Relaxed structures: P63/mmc MnTe(11-20) on F-43m BP(110)

2 cells of MnTe(11-20) on 6 of BP(110), with [0001] along [1-10]; the film is strained by −2.6% and −4.7% in the plane and +3.4% along its normal. The learned potential PET-MAD placed the film on the substrate, for up to three pairs of terminations. DFT then relaxed up to 6 Å on each side of the interface, with the rest of the substrate held and the rest of the film rigid, and the same atoms of each slab alone.

The interface (84 B, 44 Mn, 84 P and 44 Te atoms), relaxed in r2SCAN+rVV10:
256
Lattice="6.4021 0 0 0 13.5809 0 0 0 60.48" pbc="T T F"
P 0.001 1.087 7.606
P 3.201 1.087 7.606
P 0.001 5.614 7.606
P 3.201 5.614 7.606
P 0.001 10.141 7.606
P 3.201 10.141 7.606
B 1.602 2.029 8.077
B 4.803 2.029 8.077
B 1.602 6.556 8.077
B 4.803 6.556 8.077
B 1.602 11.083 8.077
B 4.803 11.083 8.077
B 0 0.004 9.325
B 3.201 0.004 9.325
P 1.601 3.427 9.347
P 4.802 3.427 9.347
B 0 4.531 9.325
B 3.201 4.531 9.325
P 1.601 7.954 9.347
P 4.802 7.954 9.347
B 0 9.058 9.325
B 3.201 9.058 9.325
P 1.601 12.481 9.347
P 4.802 12.481 9.347
P 0.001 1.128 10.945
P 3.202 1.128 10.945
P 0.001 5.655 10.945
P 3.202 5.655 10.945
P 0.001 10.182 10.945
P 3.202 10.182 10.945
B 1.602 2.262 10.958
B 4.803 2.262 10.958
B 1.602 6.789 10.958
B 4.803 6.789 10.958
B 1.602 11.316 10.958
B 4.803 11.316 10.958
B 0 0 12.551
B 3.201 0 12.551
P 1.601 3.395 12.551
P 4.802 3.395 12.551
B 0 4.527 12.551
B 3.201 4.527 12.551
P 1.601 7.922 12.551
P 4.802 7.922 12.551
B 0 9.054 12.551
B 3.201 9.054 12.551
P 1.601 12.449 12.551
P 4.802 12.449 12.551
P 0 1.132 14.152
P 3.201 1.132 14.152
B 1.601 2.264 14.152
B 4.802 2.264 14.152
P 0 5.659 14.152
P 3.201 5.659 14.152
B 1.601 6.79 14.152
B 4.802 6.79 14.152
P 0 10.186 14.152
P 3.201 10.186 14.152
B 1.601 11.317 14.152
B 4.802 11.317 14.152
B 0 0 15.752
B 3.201 0 15.752
P 1.601 3.395 15.752
P 4.802 3.395 15.752
B 0 4.527 15.752
B 3.201 4.527 15.752
P 1.601 7.922 15.752
P 4.802 7.922 15.752
B 0 9.054 15.752
B 3.201 9.054 15.752
P 1.601 12.449 15.752
P 4.802 12.449 15.752
P 0 1.132 17.353
P 3.201 1.132 17.353
B 1.601 2.264 17.353
B 4.802 2.264 17.353
P 0 5.659 17.353
P 3.201 5.659 17.353
B 1.601 6.79 17.353
B 4.802 6.79 17.353
P 0 10.186 17.353
P 3.201 10.186 17.353
B 1.601 11.317 17.353
B 4.802 11.317 17.353
B 0 0 18.953
B 3.201 0 18.953
P 1.601 3.395 18.953
P 4.802 3.395 18.953
B 0 4.527 18.953
B 3.201 4.527 18.953
P 1.601 7.922 18.953
P 4.802 7.922 18.953
B 0 9.054 18.953
B 3.201 9.054 18.953
P 1.601 12.449 18.953
P 4.802 12.449 18.953
P 0 1.132 20.554
P 3.201 1.132 20.554
B 1.601 2.264 20.554
B 4.802 2.264 20.554
P 0 5.659 20.554
P 3.201 5.659 20.554
B 1.601 6.79 20.554
B 4.802 6.79 20.554
P 0 10.186 20.554
P 3.201 10.186 20.554
B 1.601 11.317 20.554
B 4.802 11.317 20.554
B 0 0 22.154
B 3.201 0 22.154
P 1.601 3.395 22.154
P 4.802 3.395 22.154
B 0 4.527 22.154
B 3.201 4.527 22.154
P 1.601 7.922 22.154
P 4.802 7.922 22.154
B 0 9.054 22.154
B 3.201 9.054 22.154
P 1.601 12.449 22.154
P 4.802 12.449 22.154
P 3.199 5.665 23.749
B 4.801 6.798 23.741
P 0.002 1.128 23.759
P 3.199 1.122 23.773
B 1.602 2.26 23.764
B 4.802 2.255 23.752
P 6.399 5.659 23.759
B 1.597 6.793 23.764
P 0.002 10.193 23.773
P 3.196 10.198 23.755
B 1.599 11.327 23.76
B 4.798 11.329 23.772
P 4.8 3.396 25.342
B 3.198 4.514 25.331
P 4.795 7.945 25.322
B 0.003 0.001 25.369
P 1.594 3.395 25.37
B 0.006 4.526 25.36
P 1.609 7.934 25.376
B 3.196 9.082 25.354
B 6.397 9.057 25.386
P 1.586 12.438 25.381
P 4.799 12.451 25.4
B 3.183 13.578 25.403
B 4.822 6.792 26.85
B 4.788 2.238 26.925
P 0.008 5.677 26.949
P 3.259 5.654 26.914
P 3.158 1.164 27.017
P 6.391 1.158 26.966
B 1.586 2.316 27.016
B 1.636 6.754 26.97
P 3.19 10.21 26.984
P 6.379 10.157 27.039
B 1.551 11.3 26.984
B 4.79 11.321 27.019
B 3.261 8.959 28.408
P 4.894 3.416 28.459
B 3.31 4.503 28.474
P 4.794 7.803 28.498
P 1.679 7.947 28.538
B 3.093 13.523 28.521
B 6.292 13.578 28.506
P 1.66 3.526 28.619
B 6.392 4.607 28.558
B 6.38 8.895 28.588
P 1.492 12.426 28.603
P 4.711 12.458 28.647
Mn 4.745 5.725 29.844
Te 5.856 1.789 30.313
Mn 0.777 4.323 30.747
Te 2.28 6.701 30.685
Te 2.691 0.488 30.835
Te 6.022 9.57 30.755
Mn 1.306 11.681 30.939
Mn 4.311 11.706 30.956
Te 5.689 5.807 32.705
Mn 4.173 8.082 32.668
Mn 4.333 1.496 32.75
Te 2.618 3.7 32.782
Mn 0.962 8.093 32.8
Te 2.747 10.417 32.88
Te 5.949 12.748 32.936
Mn 1.123 1.44 33.039
Mn 1.05 4.788 34.923
Mn 4.203 4.814 34.929
Te 2.621 7.09 34.929
Te 5.849 9.247 34.916
Te 2.697 0.274 34.986
Te 5.814 2.535 34.966
Mn 1.073 11.539 35.013
Mn 4.288 11.561 34.988
Mn 1.053 1.387 37.083
Mn 4.254 1.388 37.084
Te 2.653 3.687 37.083
Te 5.854 5.88 37.085
Mn 1.053 8.178 37.083
Mn 4.254 8.179 37.084
Te 2.653 10.477 37.083
Te 5.854 12.67 37.085
Te 2.653 0.291 39.208
Te 5.854 2.485 39.21
Mn 1.053 4.782 39.209
Mn 4.254 4.784 39.21
Te 2.653 7.082 39.208
Te 5.854 9.275 39.21
Mn 1.053 11.573 39.209
Mn 4.254 11.574 39.21
Mn 1.053 1.387 41.334
Mn 4.254 1.388 41.335
Te 2.653 3.687 41.333
Te 5.854 5.88 41.336
Mn 1.053 8.178 41.334
Mn 4.254 8.179 41.335
Te 2.653 10.477 41.333
Te 5.854 12.67 41.336
Te 2.653 0.291 43.459
Te 5.854 2.485 43.461
Mn 1.053 4.782 43.459
Mn 4.254 4.784 43.46
Te 2.653 7.082 43.459
Te 5.854 9.275 43.461
Mn 1.053 11.573 43.459
Mn 4.254 11.574 43.46
Mn 1.053 1.387 45.585
Mn 4.254 1.388 45.586
Te 2.653 3.687 45.584
Te 5.854 5.88 45.586
Mn 1.053 8.178 45.585
Mn 4.254 8.179 45.586
Te 2.653 10.477 45.584
Te 5.854 12.67 45.586
Mn 1.051 4.784 47.677
Mn 4.252 4.782 47.679
Mn 1.051 11.575 47.677
Mn 4.252 11.573 47.679
Te 2.654 0.287 47.867
Te 5.856 2.486 47.87
Te 2.654 7.078 47.867
Te 5.856 9.277 47.87
Te 2.656 3.591 49.88
Te 5.855 5.976 49.882
Te 2.656 10.382 49.88
Te 5.855 12.766 49.882
Mn 1.049 1.392 50.378
Mn 4.252 1.387 50.397
Mn 1.049 8.182 50.378
Mn 4.252 8.177 50.397
Mn 1.054 4.783 51.813
Mn 4.253 4.783 51.816
Mn 1.054 11.574 51.813
Mn 4.253 11.573 51.816
Te 2.652 0.104 52.612
Te 5.858 2.674 52.615
Te 2.652 6.894 52.612
Te 5.858 9.465 52.615

The strained slab of P63/mmc MnTe(11-20) alone (44 Mn and 44 Te atoms), relaxed in r2SCAN+rVV10:
88
Lattice="6.4021 0 0 0 13.5809 0 0 0 38.4" pbc="T T F"
Te 5.794 3.13 7.825
Te 2.614 13.304 7.824
Te 2.541 6.962 8.582
Te 5.871 9.468 8.578
Mn 4.235 4.916 9.07
Mn 4.177 11.515 9.062
Mn 1.035 4.736 9.239
Mn 0.976 11.691 9.236
Mn 4.205 1.426 9.274
Mn 4.207 8.215 10.547
Mn 1.005 8.218 10.694
Te 2.783 3.355 10.862
Te 5.63 13.075 10.856
Te 5.816 5.938 11.103
Te 2.601 10.493 11.1
Mn 1.01 1.42 11.348
Te 2.615 7.099 13.092
Te 5.808 9.33 13.091
Mn 4.172 4.807 13.21
Mn 4.255 11.624 13.204
Te 2.598 0.267 13.259
Te 5.826 2.579 13.259
Mn 1.013 4.864 13.324
Mn 1.013 11.561 13.327
Mn 1.013 1.421 15.37
Mn 4.213 1.422 15.371
Te 2.613 3.72 15.369
Te 5.814 5.913 15.371
Mn 1.013 8.211 15.37
Mn 4.213 8.212 15.371
Te 2.613 10.511 15.369
Te 5.814 12.704 15.371
Te 2.613 0.325 17.494
Te 5.814 2.518 17.497
Mn 1.013 4.816 17.495
Mn 4.213 4.817 17.496
Te 2.613 7.115 17.494
Te 5.814 9.308 17.497
Mn 1.013 11.606 17.495
Mn 4.213 11.607 17.496
Mn 1.013 1.421 19.62
Mn 4.213 1.422 19.621
Te 2.613 3.72 19.62
Te 5.814 5.913 19.622
Mn 1.013 8.211 19.62
Mn 4.213 8.212 19.621
Te 2.613 10.511 19.62
Te 5.814 12.704 19.622
Te 2.613 0.325 21.745
Te 5.814 2.518 21.747
Mn 1.013 4.816 21.746
Mn 4.213 4.817 21.747
Te 2.613 7.115 21.745
Te 5.814 9.308 21.747
Mn 1.013 11.606 21.746
Mn 4.213 11.607 21.747
Mn 1.013 1.421 23.871
Mn 4.213 1.422 23.872
Te 2.613 3.72 23.87
Te 5.814 5.913 23.873
Mn 1.013 8.211 23.871
Mn 4.213 8.212 23.872
Te 2.613 10.511 23.87
Te 5.814 12.704 23.873
Mn 1.011 4.818 25.963
Mn 4.212 4.816 25.965
Mn 1.011 11.608 25.963
Mn 4.212 11.606 25.965
Te 2.614 0.321 26.154
Te 5.816 2.52 26.156
Te 2.614 7.111 26.154
Te 5.816 9.31 26.156
Te 2.616 3.625 28.167
Te 5.814 6.009 28.169
Te 2.616 10.415 28.167
Te 5.814 12.8 28.169
Mn 1.009 1.425 28.664
Mn 4.212 1.42 28.683
Mn 1.009 8.216 28.664
Mn 4.212 8.211 28.683
Mn 1.014 4.817 30.099
Mn 4.213 4.816 30.103
Mn 1.014 11.607 30.099
Mn 4.213 11.607 30.103
Te 2.612 0.137 30.899
Te 5.818 2.708 30.902
Te 2.612 6.928 30.899
Te 5.818 9.498 30.902
